Relaxed structures from a DFT study of these cases:
- tricarbonyl(2,3-dimethylbutadiene)ruthenium adsorbed on Si(100)-(2×1), with one H on each dimer atom
- the reaction Si-H* + Ru(dmbd)(CO)3 → Si-Ru(CO)3(dmbd·H)* (Ru(dmbd)(CO)3 = tricarbonyl(2,3-dimethylbutadiene)ruthenium) on Si(100)-(2×1), with one H on each dimer atom
- the reaction Ru(dmbd)(CO)3 → Ru(dmbd)(CO)2* + CO (Ru(dmbd)(CO)3 = tricarbonyl(2,3-dimethylbutadiene)ruthenium) on Si(100)-(2×1), with one H on each dimer atom

They can include metastable forms and reference structures, such as a clean host or a free molecule. Learned potentials proposed many of the starting structures, and made any amorphous part.

A slab (C9H34O3RuSi56), relaxed in r2SCAN+rVV10 with the first 32 atoms held:
103
Lattice="10.8715 0 0 0 10.8715 0 0 0 32.5" pbc="T T F"
H 0.806 0.806 6.006
H 6.239 0.804 6
H 1.912 1.912 6.006
H 7.35 1.914 6
H 3.524 3.524 6.006
H 8.957 3.522 6
H 4.63 4.63 6.006
H 10.068 4.632 6
H 0.804 6.239 6
H 6.242 6.242 6.006
H 7.348 7.348 6.006
H 1.914 7.35 6
H 3.522 8.957 6
H 8.959 8.959 6.006
H 4.632 10.068 6
H 10.066 10.066 6.006
Si 0 0 6.928
Si 5.436 0 6.928
Si 2.718 2.718 6.928
Si 8.154 2.718 6.928
Si 0 5.436 6.928
Si 5.436 5.436 6.928
Si 2.718 8.154 6.928
Si 8.154 8.154 6.928
Si 4.077 1.359 8.287
Si 9.513 1.359 8.287
Si 1.359 4.077 8.287
Si 6.795 4.077 8.287
Si 4.077 6.795 8.287
Si 9.513 6.795 8.287
Si 1.359 9.513 8.287
Si 6.795 9.513 8.287
Si 8.13 0.023 9.642
Si 5.459 2.695 9.644
Si 10.85 2.74 9.643
Si 8.176 5.414 9.645
Si 2.695 5.46 9.642
Si 0.024 8.131 9.644
Si 5.413 8.177 9.644
Si 2.743 10.847 9.644
Si 1.361 1.357 10.917
Si 4.079 4.08 10.916
Si 6.793 6.797 10.921
Si 9.509 9.511 10.916
Si 6.793 1.356 11.084
Si 9.513 4.077 11.082
Si 1.362 6.797 11.084
Si 4.079 9.511 11.088
Si 2.723 2.718 12.228
Si 5.432 5.44 12.237
Si 8.15 8.158 12.237
Si 0 10.867 12.228
Si 8.152 2.717 12.479
Si 0.002 5.438 12.479
Si 2.722 8.151 12.491
Si 5.439 10.868 12.49
Si 9.585 1.279 13.716
Si 4.007 1.438 13.722
Si 1.439 4.005 13.716
Si 6.719 4.152 13.719
Si 4.153 6.717 13.742
Si 9.438 6.871 13.719
Si 6.872 9.437 13.741
Si 1.28 9.583 13.723
Si 2.202 0.517 14.914
Si 0.501 2.217 14.923
Si 4.931 3.228 14.941
Si 3.226 4.919 14.948
Si 7.655 5.935 14.938
Si 10.362 8.659 14.941
Si 8.671 10.364 14.948
Si 5.954 7.636 14.951
H 2.571 0.148 16.31
H 0.129 2.59 16.323
H 5.312 2.877 16.34
H 8.035 5.555 16.332
H 10.711 8.277 16.339
H 2.847 5.254 16.351
H 5.599 7.991 16.357
H 8.335 10.743 16.351
O 5.624 0.156 16.832
O 2.562 7.967 16.81
C 3.029 8.636 17.617
C 4.949 10.555 17.631
H 0.741 0.505 17.828
H 2.226 1.971 17.833
H 3.762 2.49 18.541
H 0.221 9.826 18.502
C 2.768 2.102 18.769
C 0.605 10.816 18.752
Ru 3.781 9.794 18.933
H 10.705 0.455 19.338
H 2.245 2.867 19.351
C 2.867 0.842 19.576
C 1.858 10.707 19.568
C 4.994 8.573 19.77
H 1.433 8.708 20.236
H 4.861 1.257 20.266
O 5.705 7.856 20.31
C 4.031 0.567 20.376
C 2.123 9.535 20.36
H 3.919 0.17 21.377
H 2.512 9.638 21.365

A slab (C9H34O3RuSi56), relaxed in r2SCAN+rVV10 with the first 32 atoms held:
103
Lattice="10.8715 0 0 0 10.8715 0 0 0 32.5" pbc="T T F"
H 0.806 0.806 6.006
H 6.239 0.804 6
H 1.912 1.912 6.006
H 7.35 1.914 6
H 3.524 3.524 6.006
H 8.957 3.522 6
H 4.63 4.63 6.006
H 10.068 4.632 6
H 0.804 6.239 6
H 6.242 6.242 6.006
H 7.348 7.348 6.006
H 1.914 7.35 6
H 3.522 8.957 6
H 8.959 8.959 6.006
H 4.632 10.068 6
H 10.066 10.066 6.006
Si 0 0 6.928
Si 5.436 0 6.928
Si 2.718 2.718 6.928
Si 8.154 2.718 6.928
Si 0 5.436 6.928
Si 5.436 5.436 6.928
Si 2.718 8.154 6.928
Si 8.154 8.154 6.928
Si 4.077 1.359 8.287
Si 9.513 1.359 8.287
Si 1.359 4.077 8.287
Si 6.795 4.077 8.287
Si 4.077 6.795 8.287
Si 9.513 6.795 8.287
Si 1.359 9.513 8.287
Si 6.795 9.513 8.287
Si 8.13 0.023 9.644
Si 5.459 2.694 9.642
Si 10.85 2.74 9.645
Si 8.176 5.414 9.643
Si 2.695 5.459 9.644
Si 0.024 8.131 9.642
Si 5.411 8.179 9.644
Si 2.742 10.848 9.644
Si 1.361 1.357 10.921
Si 4.076 4.074 10.916
Si 6.793 6.797 10.917
Si 9.516 9.514 10.916
Si 6.791 1.357 11.084
Si 9.512 4.078 11.082
Si 1.361 6.798 11.084
Si 4.076 9.514 11.088
Si 2.722 2.714 12.237
Si 5.431 5.436 12.229
Si 8.153 8.158 12.23
Si 0.004 10.868 12.237
Si 5.432 0.003 12.491
Si 8.152 2.716 12.479
Si 0.002 5.438 12.48
Si 2.715 8.158 12.491
Si 9.587 1.284 13.718
Si 4.001 1.437 13.741
Si 1.435 4.003 13.719
Si 6.715 4.149 13.716
Si 4.147 6.716 13.723
Si 9.44 6.875 13.717
Si 6.874 9.442 13.724
Si 1.281 9.588 13.741
Si 2.198 0.52 14.95
Si 0.498 2.22 14.938
Si 4.928 3.235 14.947
Si 3.223 4.926 14.941
Si 7.653 5.936 14.925
Si 5.952 7.636 14.916
Si 10.355 8.662 14.948
Si 8.664 10.367 14.94
H 0.119 2.599 16.332
H 2.845 5.275 16.341
H 8.024 5.563 16.325
H 5.583 8.001 16.314
H 8.317 10.749 16.34
H 2.552 0.165 16.356
H 5.306 2.901 16.351
H 10.69 8.285 16.351
O 5.591 0.186 16.747
O 2.526 7.994 16.815
C 3.192 8.488 17.608
C 5.114 10.407 17.564
H 5.889 6.211 17.888
H 7.391 7.666 17.866
H 7.913 9.232 18.501
H 4.363 5.701 18.62
C 5.354 6.102 18.831
C 7.523 8.251 18.775
Ru 4.347 9.285 18.9
H 5.887 5.357 19.43
H 8.287 7.754 19.381
C 5.251 7.383 19.605
C 6.263 8.387 19.577
C 3.116 10.53 19.673
O 2.387 0.392 20.164
H 6.687 10.404 20.19
H 3.252 6.991 20.292
C 5.994 9.582 20.332
C 4.082 7.681 20.388
H 5.598 9.51 21.338
H 4.188 8.108 21.377

A slab (C9H34O3RuSi56), relaxed in r2SCAN+rVV10 with the first 32 atoms held:
103
Lattice="10.8715 0 0 0 10.8715 0 0 0 32.5" pbc="T T F"
H 0.806 0.806 6.006
H 6.239 0.804 6
H 1.912 1.912 6.006
H 7.35 1.914 6
H 3.524 3.524 6.006
H 8.957 3.522 6
H 4.63 4.63 6.006
H 10.068 4.632 6
H 0.804 6.239 6
H 6.242 6.242 6.006
H 7.348 7.348 6.006
H 1.914 7.35 6
H 3.522 8.957 6
H 8.959 8.959 6.006
H 4.632 10.068 6
H 10.066 10.066 6.006
Si 0 0 6.928
Si 5.436 0 6.928
Si 2.718 2.718 6.928
Si 8.154 2.718 6.928
Si 0 5.436 6.928
Si 5.436 5.436 6.928
Si 2.718 8.154 6.928
Si 8.154 8.154 6.928
Si 4.077 1.359 8.287
Si 9.513 1.359 8.287
Si 1.359 4.077 8.287
Si 6.795 4.077 8.287
Si 4.077 6.795 8.287
Si 9.513 6.795 8.287
Si 1.359 9.513 8.287
Si 6.795 9.513 8.287
Si 8.131 0.023 9.644
Si 5.458 2.696 9.644
Si 10.848 2.742 9.643
Si 8.177 5.414 9.642
Si 2.695 5.46 9.645
Si 0.025 8.13 9.644
Si 5.412 8.176 9.644
Si 2.742 10.847 9.642
Si 1.358 1.356 10.914
Si 4.078 4.08 10.921
Si 6.796 6.794 10.917
Si 9.514 9.512 10.917
Si 6.792 1.359 11.083
Si 9.513 4.08 11.082
Si 1.362 6.799 11.087
Si 4.073 9.509 11.085
Si 2.715 2.716 12.227
Si 5.439 5.439 12.238
Si 8.154 8.154 12.232
Si 0.005 10.867 12.233
Si 8.152 2.722 12.479
Si 0 5.441 12.483
Si 2.718 8.156 12.497
Si 5.431 10.868 12.482
Si 9.584 1.283 13.71
Si 3.997 1.434 13.718
Si 1.431 4 13.717
Si 6.724 4.153 13.729
Si 4.16 6.721 13.734
Si 9.436 6.874 13.727
Si 6.865 9.433 13.722
Si 1.283 9.593 13.74
Si 2.208 0.52 14.949
Si 0.498 2.21 14.929
Si 4.934 3.213 14.938
Si 3.235 4.913 14.921
Si 10.35 8.675 14.942
Si 8.649 10.374 14.934
Si 7.656 5.94 14.951
Si 5.954 7.643 14.955
H 0.101 2.573 16.323
H 5.296 2.828 16.334
H 2.863 5.275 16.318
H 8.051 5.563 16.339
H 10.696 8.319 16.349
H 8.275 10.755 16.329
H 2.583 0.182 16.353
H 5.597 8.031 16.351
O 2.651 8.249 16.684
H 0.676 4.852 17.103
H 10.703 6.341 17.548
C 2.802 7.633 17.642
H 2.125 3.443 17.685
C 0.183 5.378 17.919
O 5.613 5.327 18.062
H 10.17 4.796 18.201
C 4.66 5.808 18.484
C 2.283 3.336 18.758
H 3.3 2.98 18.924
H 1.601 2.558 19.115
C 1.059 5.563 19.121
Ru 3.052 6.552 19.192
C 2.037 4.605 19.517
H 0.349 7.551 19.525
C 0.98 6.759 19.915
C 3.801 7.855 20.377
C 2.821 4.942 20.676
H 3.66 4.29 20.895
H 0.99 6.696 20.996
O 4.215 8.621 21.12
H 2.338 5.348 21.556

A slab (C9H34O3RuSi56), relaxed in r2SCAN+rVV10 with the first 32 atoms held:
103
Lattice="10.8715 0 0 0 10.8715 0 0 0 32.5" pbc="T T F"
H 0.806 0.806 6.006
H 6.239 0.804 6
H 1.912 1.912 6.006
H 7.35 1.914 6
H 3.524 3.524 6.006
H 8.957 3.522 6
H 4.63 4.63 6.006
H 10.068 4.632 6
H 0.804 6.239 6
H 6.242 6.242 6.006
H 7.348 7.348 6.006
H 1.914 7.35 6
H 3.522 8.957 6
H 8.959 8.959 6.006
H 4.632 10.068 6
H 10.066 10.066 6.006
Si 0 0 6.928
Si 5.436 0 6.928
Si 2.718 2.718 6.928
Si 8.154 2.718 6.928
Si 0 5.436 6.928
Si 5.436 5.436 6.928
Si 2.718 8.154 6.928
Si 8.154 8.154 6.928
Si 4.077 1.359 8.287
Si 9.513 1.359 8.287
Si 1.359 4.077 8.287
Si 6.795 4.077 8.287
Si 4.077 6.795 8.287
Si 9.513 6.795 8.287
Si 1.359 9.513 8.287
Si 6.795 9.513 8.287
Si 8.13 0.025 9.644
Si 5.46 2.696 9.645
Si 10.847 2.742 9.643
Si 8.176 5.412 9.644
Si 2.696 5.458 9.644
Si 0.023 8.131 9.644
Si 5.413 8.177 9.642
Si 2.741 10.848 9.643
Si 1.356 1.358 10.914
Si 4.08 4.078 10.921
Si 6.794 6.796 10.917
Si 9.512 9.514 10.917
Si 6.799 1.363 11.087
Si 9.51 4.074 11.085
Si 1.358 6.793 11.083
Si 4.08 9.513 11.082
Si 10.866 0.005 12.234
Si 2.716 2.715 12.227
Si 5.438 5.44 12.238
Si 8.154 8.154 12.232
Si 5.441 0 12.483
Si 8.156 2.719 12.497
Si 10.868 5.432 12.482
Si 2.721 8.152 12.479
Si 9.593 1.284 13.742
Si 4 1.432 13.717
Si 1.434 3.998 13.718
Si 6.721 4.161 13.734
Si 4.153 6.724 13.73
Si 9.433 6.866 13.723
Si 6.874 9.437 13.726
Si 1.282 9.585 13.711
Si 2.21 0.499 14.93
Si 0.52 2.21 14.949
Si 4.914 3.236 14.922
Si 3.213 4.935 14.939
Si 10.373 8.65 14.934
Si 8.673 10.351 14.943
Si 7.642 5.954 14.956
Si 5.94 7.657 14.951
H 2.573 0.103 16.323
H 5.276 2.864 16.318
H 2.827 5.296 16.335
H 5.563 8.056 16.338
H 10.755 8.276 16.329
H 8.314 10.696 16.349
H 0.185 2.586 16.353
H 8.03 5.597 16.352
O 8.251 2.643 16.72
H 4.832 0.697 17.125
H 6.326 10.734 17.575
H 3.431 2.164 17.687
C 7.626 2.815 17.668
C 5.361 0.211 17.944
O 5.308 5.633 18.038
H 4.784 10.197 18.23
C 5.789 4.686 18.473
C 3.315 2.317 18.76
H 2.953 3.331 18.928
C 5.541 1.094 19.141
H 2.538 1.629 19.109
Ru 6.531 3.087 19.204
C 4.581 2.075 19.527
H 7.526 0.386 19.56
C 6.733 1.019 19.942
C 7.824 3.86 20.383
C 4.913 2.866 20.682
H 4.26 3.705 20.893
H 6.663 1.034 21.022
O 8.586 4.296 21.118
H 5.313 2.387 21.568

A slab (C9H34O3RuSi56), relaxed in r2SCAN+rVV10 with the first 32 atoms held:
103
Lattice="10.8715 0 0 0 10.8715 0 0 0 32.5" pbc="T T F"
H 0.806 0.806 6.006
H 6.239 0.804 6
H 1.912 1.912 6.006
H 7.35 1.914 6
H 3.524 3.524 6.006
H 8.957 3.522 6
H 4.63 4.63 6.006
H 10.068 4.632 6
H 0.804 6.239 6
H 6.242 6.242 6.006
H 7.348 7.348 6.006
H 1.914 7.35 6
H 3.522 8.957 6
H 8.959 8.959 6.006
H 4.632 10.068 6
H 10.066 10.066 6.006
Si 0 0 6.928
Si 5.436 0 6.928
Si 2.718 2.718 6.928
Si 8.154 2.718 6.928
Si 0 5.436 6.928
Si 5.436 5.436 6.928
Si 2.718 8.154 6.928
Si 8.154 8.154 6.928
Si 4.077 1.359 8.287
Si 9.513 1.359 8.287
Si 1.359 4.077 8.287
Si 6.795 4.077 8.287
Si 4.077 6.795 8.287
Si 9.513 6.795 8.287
Si 1.359 9.513 8.287
Si 6.795 9.513 8.287
Si 8.13 0.024 9.644
Si 5.458 2.696 9.645
Si 10.848 2.741 9.642
Si 8.177 5.412 9.643
Si 2.696 5.458 9.645
Si 0.025 8.129 9.644
Si 5.413 8.177 9.642
Si 2.742 10.848 9.643
Si 1.36 1.36 10.916
Si 4.077 4.076 10.924
Si 6.794 6.794 10.915
Si 9.513 9.513 10.914
Si 6.794 1.36 11.086
Si 9.512 4.074 11.083
Si 1.361 6.793 11.085
Si 4.08 9.513 11.083
Si 0.001 0 12.228
Si 2.715 2.716 12.237
Si 5.438 5.439 12.237
Si 8.154 8.153 12.228
Si 5.436 0 12.488
Si 8.153 2.718 12.488
Si 0.001 5.43 12.482
Si 2.723 8.153 12.483
Si 9.593 1.281 13.724
Si 3.996 1.432 13.73
Si 1.432 3.998 13.731
Si 6.721 4.157 13.731
Si 4.156 6.722 13.731
Si 9.435 6.866 13.716
Si 6.872 9.432 13.724
Si 1.288 9.59 13.716
Si 4.918 3.236 14.932
Si 3.218 4.936 14.947
Si 10.377 8.648 14.929
Si 8.678 10.348 14.929
Si 2.206 0.503 14.95
Si 0.503 2.208 14.953
Si 7.651 5.948 14.95
Si 5.945 7.651 14.953
H 2.58 0.098 16.337
H 0.103 2.588 16.338
H 5.282 2.87 16.331
H 2.845 5.308 16.343
H 8.055 5.574 16.337
H 5.566 8.051 16.338
H 10.75 8.276 16.326
H 8.325 10.699 16.333
H 5.959 0.698 16.943
H 7.449 2.186 16.941
C 5.756 0.217 17.9
C 7.93 2.393 17.896
H 8.25 3.436 17.904
H 4.713 10.767 17.91
H 8.833 1.777 17.953
O 2.518 2.522 18.002
O 5.625 5.63 17.998
H 6.374 10.187 17.955
C 3.48 2.73 18.592
C 5.417 4.668 18.59
C 6.047 1.094 19.08
C 7.055 2.103 19.079
Ru 5.1 3.049 19.548
H 4.406 0.322 20.235
H 7.828 3.746 20.23
C 5.266 0.98 20.283
C 7.17 2.885 20.28
H 7.156 2.4 21.248
C 4.375 3.776 21.163
H 5.754 0.997 21.25
O 3.974 4.178 22.156

A slab (C9H34O3RuSi56), relaxed in r2SCAN+rVV10 with the first 32 atoms held:
103
Lattice="10.8715 0 0 0 10.8715 0 0 0 32.5" pbc="T T F"
H 0.806 0.806 6.006
H 6.239 0.804 6
H 1.912 1.912 6.006
H 7.35 1.914 6
H 3.524 3.524 6.006
H 8.957 3.522 6
H 4.63 4.63 6.006
H 10.068 4.632 6
H 0.804 6.239 6
H 6.242 6.242 6.006
H 7.348 7.348 6.006
H 1.914 7.35 6
H 3.522 8.957 6
H 8.959 8.959 6.006
H 4.632 10.068 6
H 10.066 10.066 6.006
Si 0 0 6.928
Si 5.436 0 6.928
Si 2.718 2.718 6.928
Si 8.154 2.718 6.928
Si 0 5.436 6.928
Si 5.436 5.436 6.928
Si 2.718 8.154 6.928
Si 8.154 8.154 6.928
Si 4.077 1.359 8.287
Si 9.513 1.359 8.287
Si 1.359 4.077 8.287
Si 6.795 4.077 8.287
Si 4.077 6.795 8.287
Si 9.513 6.795 8.287
Si 1.359 9.513 8.287
Si 6.795 9.513 8.287
Si 8.13 0.025 9.644
Si 5.46 2.695 9.645
Si 10.847 2.742 9.642
Si 8.176 5.412 9.644
Si 2.696 5.458 9.644
Si 0.023 8.131 9.644
Si 5.413 8.177 9.642
Si 2.742 10.848 9.643
Si 1.356 1.358 10.914
Si 4.08 4.078 10.92
Si 6.794 6.796 10.917
Si 9.511 9.514 10.917
Si 6.798 1.362 11.087
Si 9.509 4.073 11.085
Si 1.358 6.792 11.083
Si 4.08 9.513 11.082
Si 10.867 0.005 12.232
Si 2.716 2.715 12.227
Si 5.438 5.439 12.238
Si 8.154 8.154 12.233
Si 5.441 0 12.484
Si 8.155 2.718 12.497
Si 10.868 5.432 12.482
Si 2.721 8.152 12.479
Si 9.593 1.284 13.74
Si 4 1.432 13.717
Si 1.434 3.998 13.717
Si 6.721 4.16 13.734
Si 4.153 6.724 13.729
Si 9.433 6.865 13.723
Si 6.874 9.437 13.728
Si 1.282 9.584 13.709
Si 2.209 0.499 14.929
Si 0.52 2.209 14.948
Si 4.913 3.236 14.922
Si 3.213 4.935 14.938
Si 10.374 8.65 14.933
Si 8.676 10.351 14.942
Si 7.643 5.953 14.955
Si 5.94 7.656 14.951
H 2.57 0.102 16.323
H 5.275 2.865 16.319
H 2.827 5.297 16.334
H 5.563 8.048 16.34
H 10.756 8.276 16.329
H 8.322 10.697 16.349
H 0.183 2.584 16.352
H 8.029 5.596 16.352
O 8.263 2.647 16.702
H 4.829 0.689 17.083
H 6.332 10.72 17.49
H 3.435 2.142 17.699
C 7.634 2.801 17.651
C 5.371 0.185 17.882
O 5.316 5.603 18.09
H 4.801 10.162 18.155
C 5.797 4.648 18.506
C 3.331 2.262 18.777
H 2.965 3.268 18.979
C 5.566 1.039 19.097
H 2.562 1.559 19.114
Ru 6.548 3.034 19.199
H 7.56 0.331 19.468
C 4.607 2.005 19.522
C 6.77 0.95 19.878
C 7.847 3.787 20.386
C 4.951 2.767 20.693
H 4.297 3.598 20.935
H 6.717 0.936 20.96
O 8.612 4.209 21.126
H 5.367 2.268 21.559

A slab (C9H34O3RuSi56), relaxed in r2SCAN+rVV10 with the first 32 atoms held:
103
Lattice="10.8715 0 0 0 10.8715 0 0 0 32.5" pbc="T T F"
H 0.806 0.806 6.005
H 6.239 0.804 6
H 1.912 1.912 6.005
H 7.35 1.914 6
H 3.524 3.524 6.005
H 8.957 3.522 6
H 4.63 4.63 6.005
H 10.068 4.632 6
H 0.804 6.239 6
H 6.242 6.242 6.005
H 7.348 7.348 6.005
H 1.914 7.35 6
H 3.522 8.957 6
H 8.959 8.959 6.005
H 4.632 10.068 6
H 10.066 10.066 6.005
Si 0 0 6.928
Si 5.436 0 6.928
Si 2.718 2.718 6.928
Si 8.154 2.718 6.928
Si 0 5.436 6.928
Si 5.436 5.436 6.928
Si 2.718 8.154 6.928
Si 8.154 8.154 6.928
Si 4.077 1.359 8.287
Si 9.513 1.359 8.287
Si 1.359 4.077 8.287
Si 6.795 4.077 8.287
Si 4.077 6.795 8.287
Si 9.513 6.795 8.287
Si 1.359 9.513 8.287
Si 6.795 9.513 8.287
Si 8.128 0.024 9.643
Si 5.465 2.691 9.64
Si 10.849 2.741 9.645
Si 8.176 5.411 9.647
Si 2.695 5.46 9.641
Si 0.022 8.135 9.64
Si 5.414 8.178 9.645
Si 2.74 10.849 9.649
Si 1.351 1.357 10.925
Si 4.083 4.075 10.904
Si 6.798 6.798 10.921
Si 9.509 9.513 10.915
Si 6.792 1.355 11.088
Si 9.51 4.07 11.089
Si 1.36 6.802 11.075
Si 4.084 9.517 11.089
Si 10.851 0.001 12.242
Si 2.733 2.715 12.219
Si 5.433 5.435 12.225
Si 8.158 8.159 12.239
Si 8.153 2.702 12.495
Si 0 5.446 12.469
Si 2.716 8.16 12.479
Si 5.448 10.865 12.503
Si 4.001 1.433 13.732
Si 1.445 4.013 13.682
Si 6.717 4.15 13.716
Si 4.15 6.721 13.715
Si 9.448 6.878 13.725
Si 6.909 9.448 13.75
Si 1.276 9.593 13.716
Si 9.563 1.254 13.762
Si 2.184 0.526 14.927
Si 0.508 2.24 14.891
Si 4.92 3.238 14.937
Si 3.215 4.936 14.932
Si 7.647 5.945 14.92
Si 5.946 7.642 14.922
Si 10.369 8.671 14.945
Si 8.642 10.368 15.093
H 2.488 0.166 16.341
H 0.191 2.666 16.283
H 5.298 2.879 16.34
H 2.825 5.306 16.326
H 8.005 5.573 16.321
H 5.575 7.967 16.332
H 10.804 8.258 16.314
H 8.426 1.713 16.697
H 8.393 3.392 16.657
O 5.064 10.747 16.675
H 10.718 0.193 17.025
C 6.164 10.836 16.967
C 8.389 2.594 17.412
Ru 8.033 0.023 17.492
C 8.199 9.074 17.69
H 7.433 2.694 17.928
H 10.101 4.735 17.915
O 8.32 7.946 17.86
C 10.132 0.286 17.951
C 9.586 2.696 18.312
C 10.372 1.635 18.568
H 10.514 10.377 18.614
H 1.61 1.413 18.768
C 9.825 4.103 18.768
H 8.91 4.537 19.182
C 7.755 0.331 19.4
C 0.754 1.701 19.388
H 10.608 4.188 19.516
H 0.957 2.684 19.807
H 0.712 0.979 20.209
O 7.605 0.385 20.53

A slab (C8H34O2RuSi56), relaxed in r2SCAN+rVV10 with the first 32 atoms held:
101
Lattice="10.8715 0 0 0 10.8715 0 0 0 32.5" pbc="T T F"
H 0.806 0.806 6.006
H 6.239 0.804 6
H 1.912 1.912 6.006
H 7.35 1.914 6
H 3.524 3.524 6.006
H 8.957 3.522 6
H 4.63 4.63 6.006
H 10.068 4.632 6
H 0.804 6.239 6
H 6.242 6.242 6.006
H 7.348 7.348 6.006
H 1.914 7.35 6
H 3.522 8.957 6
H 8.959 8.959 6.006
H 4.632 10.068 6
H 10.066 10.066 6.006
Si 0 0 6.928
Si 5.436 0 6.928
Si 2.718 2.718 6.928
Si 8.154 2.718 6.928
Si 0 5.436 6.928
Si 5.436 5.436 6.928
Si 2.718 8.154 6.928
Si 8.154 8.154 6.928
Si 4.077 1.359 8.287
Si 9.513 1.359 8.287
Si 1.359 4.077 8.287
Si 6.795 4.077 8.287
Si 4.077 6.795 8.287
Si 9.513 6.795 8.287
Si 1.359 9.513 8.287
Si 6.795 9.513 8.287
Si 8.13 0.025 9.646
Si 5.458 2.694 9.648
Si 10.849 2.741 9.639
Si 8.174 5.418 9.641
Si 2.696 5.459 9.647
Si 0.019 8.131 9.649
Si 5.411 8.177 9.642
Si 2.749 10.842 9.638
Si 1.368 1.355 10.898
Si 4.082 4.081 10.925
Si 6.791 6.798 10.918
Si 9.502 9.511 10.926
Si 6.792 1.356 11.092
Si 9.513 4.084 11.073
Si 1.361 6.796 11.088
Si 4.078 9.507 11.087
Si 2.717 2.71 12.221
Si 5.441 5.444 12.245
Si 8.131 8.159 12.248
Si 0.019 10.866 12.214
Si 8.154 2.735 12.472
Si 10.867 5.437 12.481
Si 2.727 8.146 12.496
Si 5.439 10.855 12.495
Si 9.607 1.299 13.673
Si 4.002 1.427 13.712
Si 1.433 3.994 13.709
Si 6.734 4.171 13.737
Si 4.173 6.725 13.748
Si 9.425 6.874 13.717
Si 1.288 9.584 13.727
Si 6.841 9.409 13.773
Si 2.209 0.51 14.935
Si 0.504 2.21 14.93
Si 4.936 3.216 14.918
Si 3.23 4.904 14.919
Si 10.348 8.67 14.92
Si 8.684 10.387 14.875
Si 7.646 5.974 14.965
Si 5.881 7.663 15.097
H 5.06 8.939 16.094
H 2.582 0.132 16.333
H 0.112 2.582 16.323
H 5.291 2.84 16.315
H 2.85 5.198 16.329
H 8.091 5.572 16.331
H 10.632 8.33 16.34
H 8.436 10.83 16.276
H 6.49 0.362 16.815
O 2.065 7.675 17.128
C 3.207 7.762 17.202
H 4.864 0.685 17.417
Ru 5.057 8.004 17.483
H 7.718 9.237 17.48
C 5.862 0.359 17.704
C 5.531 6.167 17.692
O 5.786 5.069 17.902
C 6.941 8.954 18.179
H 6.272 1.106 18.392
C 5.867 9.885 18.36
H 3.272 0.032 18.527
H 7.296 8.363 19.014
C 4.755 9.44 19.138
C 3.534 10.277 19.377
H 2.678 9.644 19.613
C 4.842 8.108 19.658
H 3.945 7.701 20.112
H 5.764 7.752 20.102
H 3.705 0.062 20.236

A slab (C8H34O2RuSi56), relaxed in r2SCAN+rVV10 with the first 32 atoms held:
101
Lattice="10.8715 0 0 0 10.8715 0 0 0 32.5" pbc="T T F"
H 0.806 0.806 6.006
H 6.239 0.804 6
H 1.912 1.912 6.006
H 7.35 1.914 6
H 3.524 3.524 6.006
H 8.957 3.522 6
H 4.63 4.63 6.006
H 10.068 4.632 6
H 0.804 6.239 6
H 6.242 6.242 6.006
H 7.348 7.348 6.006
H 1.914 7.35 6
H 3.522 8.957 6
H 8.959 8.959 6.006
H 4.632 10.068 6
H 10.066 10.066 6.006
Si 0 0 6.928
Si 5.436 0 6.928
Si 2.718 2.718 6.928
Si 8.154 2.718 6.928
Si 0 5.436 6.928
Si 5.436 5.436 6.928
Si 2.718 8.154 6.928
Si 8.154 8.154 6.928
Si 4.077 1.359 8.287
Si 9.513 1.359 8.287
Si 1.359 4.077 8.287
Si 6.795 4.077 8.287
Si 4.077 6.795 8.287
Si 9.513 6.795 8.287
Si 1.359 9.513 8.287
Si 6.795 9.513 8.287
Si 8.13 0.025 9.646
Si 5.458 2.694 9.648
Si 10.849 2.741 9.639
Si 8.174 5.419 9.641
Si 2.696 5.459 9.647
Si 0.019 8.131 9.649
Si 5.411 8.177 9.642
Si 2.75 10.842 9.638
Si 1.368 1.355 10.898
Si 4.082 4.081 10.925
Si 6.791 6.798 10.918
Si 9.502 9.51 10.927
Si 6.792 1.356 11.092
Si 9.513 4.084 11.072
Si 1.361 6.796 11.088
Si 4.079 9.507 11.087
Si 2.716 2.71 12.221
Si 5.441 5.443 12.244
Si 0.02 10.866 12.213
Si 8.129 8.159 12.25
Si 8.154 2.735 12.472
Si 10.866 5.438 12.481
Si 2.727 8.146 12.495
Si 5.439 10.854 12.497
Si 9.608 1.299 13.672
Si 4.001 1.427 13.712
Si 1.433 3.994 13.709
Si 6.733 4.17 13.737
Si 4.173 6.725 13.746
Si 9.424 6.873 13.719
Si 1.288 9.584 13.726
Si 6.84 9.41 13.778
Si 2.209 0.51 14.935
Si 0.504 2.21 14.93
Si 4.935 3.216 14.917
Si 3.23 4.906 14.918
Si 10.349 8.67 14.92
Si 8.686 10.389 14.875
Si 7.644 5.973 14.965
Si 5.877 7.662 15.099
H 5.021 8.939 16.097
H 2.581 0.132 16.333
H 0.112 2.582 16.323
H 5.29 2.841 16.314
H 2.85 5.201 16.328
H 8.089 5.57 16.332
H 10.635 8.331 16.34
H 8.442 10.835 16.276
H 6.454 0.347 16.764
O 2.058 7.67 17.16
C 3.202 7.758 17.22
H 4.865 0.702 17.441
H 7.718 9.232 17.443
Ru 5.054 8.003 17.48
C 5.869 0.358 17.681
C 5.526 6.164 17.691
O 5.779 5.065 17.899
C 6.948 8.952 18.151
H 6.326 1.097 18.347
C 5.877 9.885 18.34
H 3.276 0.026 18.532
H 7.311 8.363 18.985
C 4.774 9.444 19.133
C 3.556 10.282 19.385
H 2.706 9.65 19.644
C 4.867 8.113 19.658
H 3.977 7.708 20.126
H 5.795 7.762 20.092
H 3.742 0.078 20.232
